Relaxed surfaces of Zn2OSe (I-42d)

Miller indices refer to the conventional cell with roughly a = 5.2 Å, c = 10.2 Å. A slab's termination, or an adsorbate's site, needn't be the most stable one. Unless it was free, the lattice is the bulk crystal's, which may come from another functional.

A (102) slab (12 O, 12 Se and 24 Zn atoms), relaxed in r2SCAN:
48
Lattice="5.092 0 0 0 14.3619 0 0 0 23.4479" pbc="T T F"
Se 2.626 1.71 6.814
Se 2.505 12.438 6.892
Zn 1.741 3.817 7.338
O 2.501 5.508 7.457
O 2.451 9.058 7.513
Zn 1.946 7.274 7.566
Zn 1.245 14.336 7.625
Zn 1.412 10.591 7.882
Zn 4.016 12.554 8.838
Se 5.045 3.528 8.916
Zn 3.793 9.282 8.905
Se 5.043 7.231 8.973
O 5.008 14.321 9.031
Zn 3.695 1.503 9.05
Zn 3.514 5.394 9.125
O 5.017 10.83 9.119
Zn 1.141 0.254 10.625
O 2.47 1.756 10.684
Zn 1.58 3.575 10.744
Se 2.469 12.573 10.755
O 2.49 5.369 10.856
Se 2.464 8.998 10.947
Zn 0.804 10.808 10.966
Zn 1.212 6.91 11.052
Zn 3.758 5.626 12.396
Zn 3.35 1.729 12.481
Se 5.01 3.538 12.501
O 5.036 7.167 12.591
Zn 4.126 8.961 12.704
Se 5.015 14.325 12.693
O 5.016 10.78 12.764
Zn 3.687 12.282 12.823
O 2.471 1.706 14.329
Zn 0.968 7.142 14.323
Zn 1.149 11.033 14.398
O 2.462 12.577 14.417
Zn 1.247 3.255 14.543
Se 2.497 5.305 14.475
Se 2.499 9.009 14.532
Zn 1.47 14.344 14.61
Zn 3.958 1.945 15.566
Zn 3.791 12.562 15.823
O 4.997 3.478 15.935
Zn 4.492 5.262 15.882
O 5.047 7.028 15.991
Zn 4.287 8.719 16.11
Se 5.051 0.098 16.556
Se 0.08 10.827 16.634

A (110) slab (6 O, 6 Se and 12 Zn atoms), relaxed in r2SCAN:
24
Lattice="6.213 0 0 -2.0397 5.8686 0 0 0 23.4749" pbc="T T F"
Se -1.992 5.758 6.888
O 1.986 3.022 7.431
Zn 0.352 2.126 7.464
Zn 2.155 4.876 7.73
Zn 2.975 2.023 8.765
O 3.068 0.044 8.968
Se 5.131 2.973 9.144
Zn -0.948 5.414 9.125
Zn 2.193 5.411 10.577
O 6.179 0.042 10.75
Se 2.041 2.986 10.866
Zn -0.167 2.004 11.204
Zn -1.187 4.938 12.271
Se 3.061 0.051 12.609
O 5.159 2.976 12.725
Zn 3.213 2.477 12.898
Se 6.151 0.039 14.331
Zn 0.072 2.48 14.35
O 2.049 2.978 14.507
Zn 1.955 4.957 14.71
Zn 3.175 1.941 15.745
O 3.006 0.088 16.043
Zn -0.668 5.06 16.011
Se -0.972 2.824 16.587

A (101) slab (12 O, 12 Se and 24 Zn atoms), relaxed in r2SCAN:
48
Lattice="5.092 0 0 0 11.3348 0 0 0 27.5878" pbc="T T F"
Se 0.674 0.116 7.187
Se 2.416 7.007 7.261
Zn 1.206 9.058 7.566
Zn 1.429 5.164 8.573
O 2.342 3.499 8.693
Zn 4.094 10.8 8.802
Zn 1.695 1.662 8.937
O 4.994 9.031 9.02
Zn 4.011 7.325 9.151
O 4.981 5.652 9.709
O 2.592 0.008 9.883
Zn 3.752 4.038 9.924
Zn 1.314 9.826 10.298
Se 5.073 2.166 10.722
Se 2.485 7.856 11.006
Zn 0.779 6.187 11.466
Zn 3.406 0.642 11.618
Se 2.477 4.467 11.996
Se 5.013 10.221 12.215
Zn 1.167 2.615 12.864
Zn 3.763 8.287 13.031
O 5.028 6.737 13.199
O 2.465 1.141 13.299
Zn 4.125 5.018 13.696
Zn 1.579 10.763 13.892
O 5.011 3.305 14.289
O 2.482 9.044 14.389
Zn 1.217 7.495 14.557
Zn 3.713 1.832 14.724
Se 2.467 5.56 15.373
Se 5.023 11.314 15.592
Zn 0.86 3.805 15.969
Zn 3.325 9.595 16.122
Se 5.031 7.926 16.581
Se 2.527 2.281 16.866
Zn 3.86 5.956 17.29
Zn 1.206 0.408 17.663
O 0.046 4.438 17.705
O 2.435 10.129 17.879
Zn 1.465 8.456 18.437
O 2.448 6.75 18.568
Zn 4.241 2.785 18.651
Zn 1.548 4.981 18.786
O 4.888 0.948 18.895
Zn 3.975 10.617 19.015
Zn 3.752 6.724 20.022
Se 4.962 8.774 20.327
Se 3.22 4.331 20.401

A (103) slab (16 O, 16 Se and 32 Zn atoms), relaxed in r2SCAN with the first 22 atoms held:
64
Lattice="9.511 0 0 2.7262 9.8124 0 0 0 25.194" pbc="T T F"
O 7.42 0.581 10.839
O 8.783 5.487 10.839
Zn 9.356 0.973 11.19
Zn 10.719 5.879 11.19
O 2.665 4.544 11.542
O 4.028 9.451 11.542
Zn 3.036 0.478 12.102
Zn 4.399 5.384 12.102
Se 6.057 3.602 12.245
Se 7.42 8.508 12.245
Zn 8.195 4.721 12.597
Zn 9.558 9.627 12.597
Se 9.45 2.659 12.949
Se 10.813 7.566 12.949
Zn 2.279 3.331 13.092
Zn 3.642 8.237 13.092
O 3.331 1.717 13.652
O 4.694 6.623 13.652
Zn 5.267 2.109 14.004
Zn 6.63 7.015 14.004
O 6.724 0.774 14.355
O 8.087 5.681 14.355
Se 7.9 0.484 6.935
Se 9.019 5.031 6.952
Zn 8.033 2.802 7.331
Zn 0.564 0.523 7.837
Zn 1.742 5.287 7.781
O 3.284 4.305 8.201
O 4.682 9.208 8.269
Zn 5.097 4.452 8.638
Zn 6.494 9.342 8.667
O 6.732 3.432 8.786
O 8.093 8.43 8.884
Zn 9.807 9.257 9.114
Se 11.343 7.299 9.24
Zn 8.417 4.458 9.269
Se 10.025 2.46 9.382
Zn 3.998 8.281 9.849
Zn 2.693 3.45 9.854
Se 4.059 1.513 10.071
Se 5.454 6.374 10.062
Zn 6.39 2.171 10.303
Zn 7.796 7.145 10.269
Zn 8.43 1.587 14.878
Zn 9.785 6.607 14.94
Se 1.879 4.743 15.12
Se 3.307 9.633 15.13
Zn 2.782 0.707 15.349
Zn 4.076 5.694 15.335
Se 5.43 3.726 15.813
Zn 7.837 4.605 15.912
Se 6.856 8.556 15.955
Zn 9.18 9.435 16.094
O 10.235 7.849 16.329
O 8.749 2.857 16.386
Zn 1.155 2.899 16.5
Zn 2.569 7.799 16.578
O 2.625 1.844 16.944
O 4.057 6.741 16.974
Zn 4.403 2.096 17.371
Zn 5.879 6.786 17.4
Zn 7.334 2.996 17.864
Se 7.654 5.408 18.232
Se 6.253 0.945 18.266
